Relaxed structures: amorphous SiO2/HfO2 with an oxide layer of 50% Be and 50% W

Each slab has the added oxide between SiO2 below and HfO2 above. Learned potentials melted, quenched and relaxed it. DFT then relaxed only its middle, for up to 12 steps.

A slab (Be4Hf24O112Si24W4), relaxed in r2SCAN:
168
Lattice="10.5 0 0 0 10.5 0 0 0 29" pbc="T T F"
O 8.393 4.509 5.063
O 8.244 7.063 5.052
O 7.973 9.884 5.137
O 0.347 5.81 5.274
O 7.394 2.097 5.405
O 5.726 4.216 5.537
O 3.001 4.612 5.566
Si 9.213 5.822 5.589
O 9.852 1.128 5.741
Si 7.237 3.66 5.841
Si 8.248 0.815 5.913
Si 8.273 8.459 5.894
O 0.649 3.451 5.984
Si 1.443 4.853 6.077
O 4.195 2.248 6.174
Si 4.308 3.884 6.261
O 9.821 8.393 6.331
Si 0.405 1.994 6.621
O 1.873 1.411 6.872
O 1.326 9.439 7.141
O 9.158 5.789 7.216
Si 3.43 1.327 7.261
O 7.431 8.527 7.309
O 3.8 10.243 7.366
O 7.784 0.582 7.467
O 7.485 3.846 7.454
O 1.698 5.361 7.608
Si 0.031 8.687 7.733
O 4.382 4.26 7.865
O 3.086 7.684 7.928
O 10.147 2.132 8.016
Si 2.68 9.255 7.988
Si 8.338 4.94 8.312
Si 7.905 9.722 8.348
Si 1.965 6.646 8.547
O 0.535 7.417 8.604
O 3.798 1.893 8.733
O 9.495 9.501 8.677
Si 4.509 3.303 9.148
O 7.541 6.009 9.249
O 9.114 4 9.406
O 6.706 9.858 9.391
O 2.465 9.845 9.475
Si 9.741 2.507 9.567
O 5.944 3.098 9.918
O 2.318 6.186 10.015
O 8.831 1.335 10.287
O 3.54 3.873 10.287
Be 3.238 0.273 10.366
O 0.403 2.725 10.74
Si 7.168 6.394 10.789
Si 6.208 9.392 10.84
O 6.401 7.804 10.913
O 4.558 9.65 11.026
Be 3.178 6.375 11.133
O 3.034 1.417 11.344
O 6.116 5.287 11.326
Si 6.127 3.667 11.471
Si 8.733 0.39 11.645
Si 3.401 2.933 11.622
O 9.91 9.743 11.611
O 8.491 6.531 11.723
O 7.24 10.212 11.795
Si 0.709 3.447 12.147
O 3.776 7.272 12.088
Si 3.602 8.846 12.246
O 1.972 9.18 12.23
O 4.841 3.126 12.333
O 10.279 4.759 12.294
O 7.343 3.238 12.414
O 2.255 3.81 12.368
Si 0.425 9.184 12.751
O 9.003 1.17 13.014
O 10.422 7.678 13.177
W 9.458 6.045 13.312
O 4.265 9.532 13.507
O 0.517 2.647 13.577
O 7.971 5.457 14.049
O 0.307 10.182 14.07
Hf 6.914 3.298 14.416
W 10.165 1.405 14.586
O 5.35 4.47 14.703
Be 3.439 9.706 14.691
O 5.997 1.611 14.926
O 10.388 5.548 14.855
O 8.637 8.447 15.239
O 2.414 8.634 15.16
O 8.71 2.163 15.277
O 4.706 7.138 15.373
O 2.512 5.673 15.493
O 3.863 0.188 15.811
Si 5.448 0.582 15.994
O 6.24 9.641 15.996
O 0.729 1.508 16.073
W 3.13 7.279 16.143
O 7.163 4.04 16.365
Hf 5.569 5.408 16.36
Hf 0.884 5.21 16.572
W 7.71 8.687 16.644
O 6.676 7.123 17.083
Be 3.082 10.104 17.055
O 1.143 7.043 17.26
O 5.578 1.225 17.511
O 10.382 3.68 17.455
O 3.384 8.685 17.496
O 8.267 10.186 17.546
O 2.326 4.166 17.72
O 3.884 6.353 17.75
O 5.118 4.143 17.899
Hf 1.546 2.341 18.05
O 8.889 7.703 17.97
O 2.695 0.641 18.062
Hf 6.799 3.009 18.084
O 7.798 4.77 18.788
Hf 0.206 7.697 18.946
O 8.376 2.114 18.977
Hf 7.349 6.789 19.138
Hf 4.342 0.961 19.309
Hf 9.584 3.907 19.304
Hf 3.715 4.57 19.331
Hf 3.71 7.803 19.425
O 3.132 2.615 19.502
O 0.033 5.73 19.54
O 10.109 9.729 19.523
Hf 8.347 0.09 19.552
O 0.539 2.386 19.719
O 5.519 6.248 19.715
O 1.838 8.579 19.707
O 4.704 9.543 19.654
O 5.816 2.275 19.778
O 7.338 8.927 19.956
O 2.694 6.097 20.203
O 7.93 6.478 20.955
O 10.14 7.703 21.064
O 9.613 3.679 21.296
O 4.452 4.097 21.366
Hf 0.377 9.627 21.44
O 4.47 0.718 21.525
O 7.083 0.716 21.474
O 9.79 0.82 21.503
O 6.98 4.163 21.484
O 4.52 7.567 21.49
O 1.698 4.19 21.708
Hf 1.028 6.186 21.691
Hf 5.96 2.444 21.861
Hf 6.066 5.977 21.891
O 1.77 0.531 22.033
Hf 0.628 2.388 21.968
O 1.792 8.135 22.238
Hf 5.867 9.657 22.204
Hf 8.641 7.399 22.563
O 6.665 7.925 22.693
Hf 8.552 4.091 22.886
O 9.945 5.823 22.899
Hf 8.42 0.777 23.039
Hf 3.246 4.193 23.011
O 9.38 9.298 23.002
Hf 3.486 7.54 23.148
Hf 3.345 0.913 23.172
O 4.593 2.514 23.401
O 7.314 2.53 23.369
O 4.671 5.805 23.41
O 7.515 5.765 23.389
O 9.789 2.447 23.521
O 2.216 5.948 23.452
O 2.115 2.523 23.573
O 4.047 9.494 23.596
O 6.804 10.334 23.779

A slab (Be4Hf24O112Si24W4), relaxed in r2SCAN:
168
Lattice="10.5 0 0 0 10.5 0 0 0 29" pbc="T T F"
O 4.413 2.258 5.126
O 3.94 5.146 5.176
O 2.058 3.404 5.315
O 4.41 7.723 5.43
O 5.436 10.142 5.517
O 2.868 0.084 5.587
O 1.858 6.798 5.585
O 9.622 7.086 5.634
Si 3.628 3.621 5.66
O 0.536 1.276 5.823
O 7.02 7.79 5.792
Si 4.308 0.776 5.874
Si 3.434 6.524 5.912
O 0.703 9.109 6.004
Si 5.616 8.594 6.081
Si 0.883 2.815 6.244
O 10.113 3.799 6.155
O 7.891 5.193 6.264
Si 0.564 7.515 6.262
Si 1.424 10.497 6.323
Si 8.194 6.815 6.385
Si 8.693 3.921 6.929
O 8.135 2.381 6.976
O 3.928 3.719 7.249
O 4.317 1.161 7.466
O 3.536 6.479 7.522
O 5.439 8.671 7.698
O 1.507 2.741 7.76
O 1.609 0.13 7.945
O 0.491 7.145 7.858
O 6.822 0.281 7.994
O 8.406 7.182 7.966
Si 4.563 2.6 8.203
Si 7.302 1.797 8.26
O 6.127 2.892 8.301
O 8.848 4.271 8.489
Si 1.221 1.483 8.747
Si 6.03 9.64 8.848
Si 9.74 7.282 8.904
O 10.14 1.492 8.967
Si 3.801 6.432 9.069
O 5.381 6.282 9.463
O 4.088 2.663 9.723
O 9.736 8.703 9.724
O 7.808 1.746 9.804
O 3.065 5.155 9.78
O 3.124 7.727 9.76
O 4.841 10.188 9.832
O 7.036 8.884 9.862
Si 8.898 4.658 10.048
O 9.739 6.06 10.022
O 1.874 1.526 10.226
Si 9.33 1.778 10.328
O 7.395 4.915 10.602
O 9.553 3.342 10.815
Si 3.181 2.157 10.922
Si 6.092 5.82 10.864
O 9.679 0.491 11.292
Si 2.534 7.902 11.268
O 1.03 8.413 11.266
Si 10.063 9.234 11.314
Si 3.326 5.05 11.374
Si 4.598 10.113 11.449
Si 7.062 8.614 11.462
O 4.927 5.005 11.69
O 6.478 7.131 11.728
O 3.961 1.08 11.839
O 2.741 3.529 11.799
O 3.529 9.002 11.931
O 2.681 6.413 12.009
O 8.599 8.672 12.019
O 6.046 9.735 12.12
O 0.06 9.666 13.005
Be 10.069 0.717 13.172
O 0.51 1.913 13.201
O 8.217 4.958 13.532
Hf 1.784 3.104 13.915
O 3.953 2.872 14.005
O 1.216 4.883 14.006
O 10.408 7.268 14.189
O 8.914 0.383 14.284
W 9.517 8.823 14.401
Be 1.189 6.315 14.497
O 7.811 8.457 14.766
O 6.702 2.74 15.035
W 7.857 4.496 15.121
W 4.847 3.37 15.442
O 6.028 4.995 15.442
O 2.298 7 15.41
O 5.351 7.943 15.519
Be 6.484 8.916 15.524
O 9.145 3.129 15.641
Hf 7.931 1.233 15.874
O 1.607 2.45 15.859
O 3.697 4.606 16.024
O 10.236 9.175 15.983
O 2.4 10.104 16.028
O 8.622 5.663 16.198
O 6.533 10.329 16.229
Hf 4.261 6.654 16.336
O 4.465 2.1 16.636
Hf 1.617 8.407 16.701
O 0.501 4.644 16.937
O 9.66 1.134 16.962
W 0.143 2.914 17.052
Hf 2.733 1.007 17.265
O 7.244 1.988 17.729
O 3.344 7.882 17.695
O 0.363 7.109 17.829
O 5.184 6.182 18.081
Hf 9.368 5.643 18.225
O 1.163 1.885 18.278
O 7.85 7.017 18.268
Hf 6.021 0.374 18.366
O 4.027 0.351 18.503
O 9.554 3.494 18.482
O 1.237 9.546 18.518
O 8.007 9.996 18.495
Hf 9.933 0.118 18.764
Be 6.62 5.946 18.813
O 7.475 4.644 18.983
O 5.809 9.065 19.335
Hf 4.45 7.536 19.488
Hf 7.833 2.756 19.59
Hf 0.793 7.809 19.695
Hf 7.733 8.345 19.711
O 9.68 9.031 20.016
O 6.335 1.435 20.051
O 9.413 1.445 20.078
O 9.815 6.384 20.073
O 2.61 6.94 20.115
O 6.221 6.714 20.19
O 0.892 2.657 21.774
O 4.394 2.655 21.772
O 7.894 2.655 21.772
O 0.893 7.908 21.782
O 4.392 7.906 21.776
O 7.898 7.905 21.779
O 0.895 0.13 21.971
O 4.396 0.129 21.969
O 7.899 0.128 21.971
O 0.895 5.382 21.974
O 4.394 5.381 21.973
O 7.897 5.38 21.972
Hf 2.646 1.244 22.257
Hf 6.148 1.243 22.256
Hf 9.647 1.244 22.258
Hf 2.645 6.496 22.265
Hf 6.146 6.494 22.263
Hf 9.646 6.496 22.266
Hf 0.894 3.908 23.36
Hf 4.395 3.906 23.358
Hf 7.896 3.906 23.358
Hf 0.895 9.161 23.364
Hf 4.396 9.159 23.36
Hf 7.897 9.158 23.362
O 2.647 2.613 23.728
O 6.145 2.614 23.726
O 9.643 2.612 23.731
O 2.651 7.865 23.736
O 6.143 7.865 23.731
O 9.643 7.863 23.74
O 2.644 5.054 23.788
O 6.145 5.054 23.786
O 9.645 5.053 23.788
O 2.645 10.306 23.784
O 6.147 10.306 23.783
O 9.648 10.305 23.787

A slab (Be4Hf24O112Si24W4), relaxed in r2SCAN:
168
Lattice="10.5 0 0 0 10.5 0 0 0 29" pbc="T T F"
O 0.461 9.756 5.117
O 0.655 1.933 5.222
O 9.621 7.134 5.312
O 3.019 0.403 5.55
O 9.746 4.379 5.616
Si 1.363 0.512 5.726
Si 9.87 8.713 5.811
O 8.379 9.39 5.8
Si 10.28 2.947 6.207
O 5.738 10.232 6.23
Si 9.252 5.818 6.26
Si 4.124 10.233 6.607
O 8.962 2.128 6.745
O 7.651 5.815 6.665
O 4.944 6.432 6.743
O 3.642 8.702 6.668
Si 7.14 9.61 6.857
O 2.16 6.698 7.206
O 1.25 0.537 7.343
O 0.056 8.493 7.263
Si 3.674 7.267 7.378
O 0.745 3.134 7.523
Si 6.43 6.566 7.458
O 6.796 8.162 7.521
O 10.139 5.967 7.616
Si 0.728 7.141 7.859
O 7.773 0.113 7.971
O 4.055 0.388 8.101
Si 8.644 1.46 8.197
Si 0.999 1.764 8.379
O 7.693 2.55 8.926
O 10.043 1.344 9.034
O 6.143 5.999 8.98
O 3.961 7.389 8.974
O 2.236 1.789 9.366
O 1.048 7.368 9.445
Si 3.172 0.452 9.472
O 2.185 9.689 9.835
Si 5.169 6.87 9.948
O 8.764 7.236 10.372
Si 7.39 2.899 10.46
O 5.87 3.443 10.564
O 5.816 8.191 10.634
Si 1.539 8.401 10.589
O 4.082 0.697 10.777
O 8.444 4.002 11.03
O 4.799 5.856 11.129
O 7.652 1.513 11.263
O 3.307 3.791 11.28
O 0.584 3.779 11.466
Si 4.829 4.287 11.487
O 0.174 8.67 11.515
O 2.562 7.787 11.712
W 9.261 7.525 11.968
Si 9.652 4.201 12.077
Si 3.395 0.925 12.242
O 2.011 1.745 12.188
Si 2.004 3.375 12.176
Si 6.102 8.562 12.191
O 9.773 5.827 12.373
O 6.277 10.142 12.422
O 7.559 7.918 12.585
Si 7.384 0.797 12.676
O 3.082 10.016 12.907
O 5.388 4.104 13.003
O 4.84 8.031 13.055
Si 3.261 8.421 13.064
O 4.399 1.707 13.183
O 8.702 0.104 13.295
O 9.297 3.521 13.493
O 2.145 4.017 13.616
O 6.882 1.933 13.706
Si 5.464 2.707 13.826
O 9.807 7.811 14.089
O 0.584 10.327 14.346
O 2.579 8.215 14.514
Si 9.575 0.162 14.67
Be 1.723 9.536 14.914
Be 1.77 4.373 14.999
O 6.737 7.912 15.074
O 9.33 1.643 15.33
O 5.159 2.918 15.355
W 9.287 3.485 15.435
O 0.262 4.483 15.421
O 7.827 4.413 15.729
W 9.907 7.823 15.886
O 8.989 9.691 15.873
O 4.99 5.989 16.104
O 0.88 6.899 16.237
O 2.619 4.511 16.263
O 8.723 6.694 16.413
W 5.814 7.556 16.444
O 1.85 9.52 16.448
Be 2.903 8.313 16.46
O 4.459 8.84 16.507
Hf 4.539 3.994 16.815
O 9.426 3.376 17.366
O 2.856 7.261 17.741
O 6.658 9.073 17.712
O 3.981 2.106 17.787
O 10.108 8.702 17.793
Hf 1.678 5.485 17.88
O 6.752 6.617 17.852
O 10.108 0.917 17.97
O 6.765 1.113 17.955
O 6.269 4.063 18.067
Hf 8.221 5.026 18.051
Hf 8.372 10.3 18.176
Hf 5.013 10.456 18.235
O 10.178 5.8 18.308
Hf 1.189 10.165 18.27
O 3.534 4.662 18.585
O 3.129 9.943 18.633
O 1.292 3.63 18.955
Hf 10.121 2.474 19.31
Hf 6.613 2.528 19.507
Hf 3.148 2.716 19.501
Be 4.79 4.933 19.457
Hf 10.129 7.462 19.5
Hf 6.71 7.756 19.542
O 8.392 3.657 19.591
Hf 3.131 8.036 19.585
O 5.043 8.9 19.632
O 8.429 8.888 19.636
O 1.449 1.237 19.81
O 1.199 8.862 19.772
O 5.011 1.062 19.942
O 8.425 1.092 19.885
O 8.308 6.324 19.891
O 1.569 6.4 19.88
O 4.978 6.368 19.96
O 4.951 3.594 20.195
O 3.185 2.256 21.596
O 6.687 2.257 21.596
O 10.188 2.255 21.598
O 3.189 7.506 21.593
O 6.691 7.507 21.593
O 10.191 7.507 21.592
O 3.189 4.979 21.791
O 6.686 4.979 21.791
O 10.185 4.979 21.792
O 3.187 10.229 21.788
O 6.69 10.231 21.79
O 10.188 10.228 21.792
Hf 1.437 0.843 22.08
Hf 4.939 0.844 22.078
Hf 8.439 0.844 22.081
Hf 1.437 6.093 22.076
Hf 4.938 6.095 22.077
Hf 8.435 6.093 22.078
Hf 3.187 3.506 23.18
Hf 6.685 3.507 23.18
Hf 10.186 3.507 23.182
Hf 3.187 8.757 23.178
Hf 6.689 8.758 23.178
Hf 10.188 8.755 23.179
O 1.437 7.461 23.547
O 4.94 7.463 23.548
O 8.438 7.462 23.549
O 1.438 2.211 23.553
O 4.937 2.211 23.55
O 8.439 2.212 23.553
O 1.437 4.652 23.603
O 4.937 4.653 23.605
O 8.434 4.653 23.606
O 1.438 9.902 23.606
O 4.937 9.903 23.602
O 8.437 9.904 23.607

A slab (Be4Hf24O112Si24W4), relaxed in r2SCAN:
168
Lattice="10.5 0 0 0 10.5 0 0 0 29" pbc="T T F"
O 3.448 8.718 5.076
O 0.634 7.739 5.23
O 6.03 9.548 5.205
O 8.596 8.468 5.564
O 4.009 0.845 5.672
O 7.993 0.663 5.837
Si 2.166 7.961 5.801
Si 4.506 9.771 5.787
O 9.42 3.087 5.955
O 9.349 5.873 6.047
O 2.666 6.396 6.028
Si 7.485 9.611 5.978
O 3.148 3.468 6.139
Si 9.773 7.464 6.12
O 10.472 0.589 6.221
Si 9.185 1.55 6.515
Si 3.411 1.947 6.734
Si 2.521 4.906 6.736
Si 9.834 4.478 6.761
O 0.948 4.583 6.909
O 1.863 9.152 6.916
Si 1.078 0.036 7.277
O 2.069 1.305 7.393
O 4.611 9.432 7.384
O 7.209 9.273 7.541
O 10.144 7.732 7.697
O 4.399 2.02 8.032
O 8.902 1.745 8.115
O 3.348 5.159 8.093
O 9.188 4.302 8.249
Si 5.838 8.989 8.339
O 0.243 10.16 8.617
O 5.655 7.423 8.727
Si 10.304 8.613 9.051
O 6.422 2.331 9.4
O 7.152 5.283 9.439
Si 8.029 2.018 9.498
Si 4.8 2.327 9.526
Si 8.666 4.718 9.689
Si 3.507 5.101 9.702
O 8.889 8.559 9.846
O 5.94 9.794 9.758
Si 6.119 6.438 9.944
O 0.851 7.751 9.982
O 4.122 3.673 10.061
O 2 5.34 10.244
O 8.072 0.722 10.434
O 8.617 3.258 10.379
O 9.773 5.672 10.397
O 4.615 6.051 10.424
O 4.084 1.29 10.546
Si 0.77 6.273 10.702
Si 6.803 10.406 11.014
O 7.056 7.068 11.114
Si 8.269 8.134 11.287
O 7.487 9.333 11.976
O 5.899 0.63 12.116
Si 4.363 1.103 12.124
O 0.962 6.375 12.317
O 9.434 7.857 12.323
O 3.279 0.023 12.67
O 4.429 2.441 13.02
O 6.163 4.62 12.96
Si 0.236 7.512 13.213
O 1.273 8.742 13.309
O 8.784 4.93 13.444
Be 7.268 5.408 13.646
O 0.987 0.795 13.716
Si 5.151 3.696 13.75
Si 2.09 10.091 13.684
O 3.847 4.499 14.289
O 9.983 2.758 14.577
O 1.31 4.764 14.57
O 10.075 6.961 14.608
W 10.045 4.594 14.709
O 7.213 6.528 14.725
Si 0.005 1.242 14.916
Be 8.58 7.284 14.988
O 9.209 0.338 15.107
O 6.076 3.231 15.088
O 2.7 9.925 15.166
W 2.953 5.007 15.841
O 2.945 6.699 15.847
Be 6.676 7.56 15.78
O 6.229 0.687 15.909
O 7.997 8.41 15.896
O 4.101 1.912 16.123
O 0.837 1.19 16.317
O 9.574 4.84 16.347
Hf 7.934 10.301 16.499
W 5.909 2.323 16.702
O 5.473 8.104 16.663
Hf 2.856 0.511 16.759
O 4.461 4.545 16.782
O 1.801 4.468 17.171
O 6.982 3.842 17.616
O 7.569 1.559 17.706
O 9.463 10.03 18.035
O 2.221 1.917 18.207
O 6.883 9.494 18.212
O 1.574 9.882 18.203
O 4.273 10.021 18.165
O 9.936 3.016 18.261
Hf 0.131 4.981 18.348
O 6.72 6.63 18.281
O 9.487 6.697 18.259
O 5.014 2.487 18.446
O 1.448 6.732 18.366
O 4.33 6.696 18.43
Hf 0.216 1.207 18.476
Hf 5.491 4.966 18.492
W 5.342 8.354 18.454
Hf 0.134 8.314 18.684
Hf 8.06 2.98 19.365
Be 5.225 1.473 19.597
O 3.867 4.633 19.743
Hf 2.81 2.922 19.811
O 9.073 4.76 19.757
Hf 2.788 6.496 19.788
Hf 8.048 6.545 19.761
Hf 7.997 10.11 19.808
O 9.139 1.262 19.909
Hf 2.787 10.06 19.875
O 3.845 8.347 19.969
O 1.347 4.621 20.072
O 9.093 8.372 20.062
O 6.577 1.161 20.232
O 6.608 4.653 20.185
O 6.414 8.21 20.173
O 1.261 1.172 20.282
O 1.33 8.335 20.308
O 3.904 1.223 20.352
O 2.462 2.977 21.896
O 7.712 2.967 21.898
O 2.465 6.465 21.891
O 7.714 6.469 21.894
O 2.464 9.968 21.896
O 7.715 9.963 21.897
O 5.187 2.966 22.09
O 10.435 2.971 22.088
O 5.189 6.466 22.087
O 10.438 6.469 22.084
O 5.189 9.965 22.088
O 10.44 9.972 22.09
Hf 1.053 1.222 22.38
Hf 6.303 1.216 22.381
Hf 1.055 4.72 22.378
Hf 6.304 4.718 22.38
Hf 1.056 8.218 22.375
Hf 6.307 8.216 22.38
Hf 3.719 2.968 23.479
Hf 8.969 2.968 23.48
Hf 3.72 6.466 23.476
Hf 8.972 6.467 23.478
Hf 3.72 9.965 23.478
Hf 8.97 9.966 23.479
O 2.426 1.223 23.85
O 2.428 8.217 23.847
O 4.866 1.214 23.903
O 7.675 1.217 23.85
O 10.117 1.219 23.906
O 2.427 4.724 23.853
O 4.869 4.716 23.904
O 7.678 4.721 23.85
O 10.119 4.718 23.903
O 4.869 8.216 23.904
O 7.679 8.218 23.854
O 10.12 8.217 23.9

A slab (Be4Hf24O112Si24W4), relaxed in r2SCAN:
168
Lattice="10.5 0 0 0 10.5 0 0 0 29" pbc="T T F"
O 6.463 9.793 5.201
O 0.962 0.732 5.255
O 8.982 10.395 5.262
O 8.366 7.775 5.439
O 3.79 0.089 5.483
O 9.45 2.54 5.503
O 7.145 3.904 5.582
O 9.337 5.275 5.812
Si 7.912 9.303 5.78
Si 9.97 1.032 5.862
O 4.889 5.607 5.885
O 4.597 8.189 5.929
Si 5.062 9.721 6.039
Si 2.286 0.317 6.119
O 4.737 3.018 6.125
Si 8.681 3.822 6.15
Si 5.747 4.28 6.317
Si 9.066 6.73 6.494
Si 4.341 6.861 6.79
O 0.046 7.358 6.824
O 1.889 9.407 6.83
O 2.49 1.681 6.992
O 2.732 6.909 7.136
Si 3.699 2.698 7.315
Si 1.471 7.931 7.388
O 7.829 9.237 7.414
O 9.979 0.842 7.478
O 5.452 10.163 7.578
O 8.748 3.639 7.77
O 8.011 6.479 7.754
O 3.157 4.156 7.855
O 6.177 4.528 7.868
O 5.326 6.929 8.1
O 4.516 2.015 8.534
O 0.675 4.201 8.494
Si 6.609 5.971 8.474
Si 6.807 9.943 8.469
O 7.753 0.676 8.993
Si 9.402 0.745 8.992
O 1.238 8.093 8.973
Si 9.729 3.643 9.053
Si 2.159 4.14 9.128
O 9.825 2.153 9.674
O 6.557 9.029 9.754
O 10.137 10.051 9.789
Si 3.859 1.827 9.999
O 2.508 2.772 9.982
O 6.556 6.367 10.049
O 2.411 5.417 10.09
O 3.619 0.248 10.193
O 9.136 4.557 10.256
Si 0.531 8.764 10.268
O 4.287 8.136 10.538
Si 5.916 7.805 10.6
O 10.116 7.772 11.095
Si 3.41 9.4 11.058
O 4.838 2.306 11.187
O 1.825 9.213 11.194
O 6.872 3.933 11.54
O 4.496 4.897 11.59
Si 2.978 5.381 11.599
Si 8.387 4.47 11.704
Si 5.375 3.596 12.006
O 6.347 7.856 12.138
O 8.399 6.04 12.234
Be 9.833 6.796 12.172
O 2.732 6.744 12.503
O 1.961 4.511 12.585
O 4.087 9.771 12.557
O 9.111 3.514 12.761
Be 7.416 7.09 12.793
Si 1.632 5.91 13.426
O 0.16 6.442 13.4
O 5.228 3.323 13.572
Be 8.643 3.257 14.134
O 7.826 7.606 14.264
W 4.524 9.847 14.323
O 2.776 0.363 14.462
O 6.091 0.255 14.575
O 4.692 8.219 14.782
O 8.529 1.807 14.874
Be 4.932 2.915 14.937
O 2.146 5.649 14.962
O 8.119 4.288 15.117
O 10.246 8.554 15.279
O 3.517 2.73 15.64
W 8.662 8.161 15.711
O 6.137 2.491 15.865
W 7.3 1.157 15.975
O 7.926 9.812 16.008
W 2.513 0.988 16.162
Hf 2.296 4.273 16.25
O 4.135 10.316 16.251
Si 7.836 5.071 16.421
O 1.202 2.478 16.468
O 8.872 6.373 16.481
O 1.18 10.404 16.606
O 6.335 5.501 16.832
O 0.611 4.787 17.388
O 8.58 1.557 17.516
O 6.34 0.699 17.696
O 3.516 5.001 17.686
O 8.501 4.348 17.793
O 6.205 8.233 17.902
O 8.957 8.306 17.874
O 3.222 1.054 17.959
Hf 10.197 2.94 18.029
O 0.973 8.02 17.977
O 3.727 8.089 17.961
Hf 5.076 6.511 18.079
Hf 10.294 6.451 18.25
Hf 4.902 9.854 18.242
Hf 10.46 9.782 18.281
O 0.352 1.185 18.686
Hf 7.523 1.17 19.384
O 1.251 3.228 19.379
O 6.529 6.261 19.489
Hf 2.429 8.038 19.49
Hf 7.584 8.229 19.455
Hf 2.182 1.317 19.635
O 6.475 2.862 19.557
Hf 7.532 4.464 19.607
Hf 2.68 4.614 19.558
O 1.334 6.214 19.622
O 1.336 9.769 19.737
O 6.467 9.911 19.787
O 9.018 9.912 19.836
O 9.065 2.934 19.88
O 3.916 6.366 19.931
O 9.077 6.399 19.855
O 3.811 9.859 19.947
O 3.646 2.869 20.03
O 2.673 1.132 21.61
O 7.926 1.138 21.596
O 2.674 4.621 21.617
O 7.926 4.634 21.596
O 2.676 8.12 21.609
O 7.928 8.132 21.593
O 5.196 1.134 21.793
O 10.451 1.134 21.805
O 5.198 4.632 21.799
O 10.451 4.632 21.808
O 5.2 8.13 21.79
O 10.454 8.134 21.8
Hf 4.079 2.882 22.095
Hf 9.335 2.884 22.088
Hf 4.081 6.38 22.095
Hf 9.337 6.384 22.084
Hf 4.083 9.88 22.087
Hf 9.338 9.884 22.085
Hf 1.418 1.13 23.196
Hf 6.667 1.134 23.178
Hf 1.416 4.629 23.201
Hf 6.67 4.634 23.181
Hf 1.418 8.129 23.194
Hf 6.669 8.133 23.176
O 7.958 6.388 23.548
O 7.957 9.884 23.546
O 0.266 2.881 23.625
O 2.709 2.874 23.574
O 5.518 2.884 23.615
O 7.957 2.888 23.553
O 0.266 6.384 23.621
O 2.709 6.378 23.569
O 5.519 6.387 23.615
O 0.267 9.882 23.622
O 2.71 9.875 23.558
O 5.518 9.884 23.608
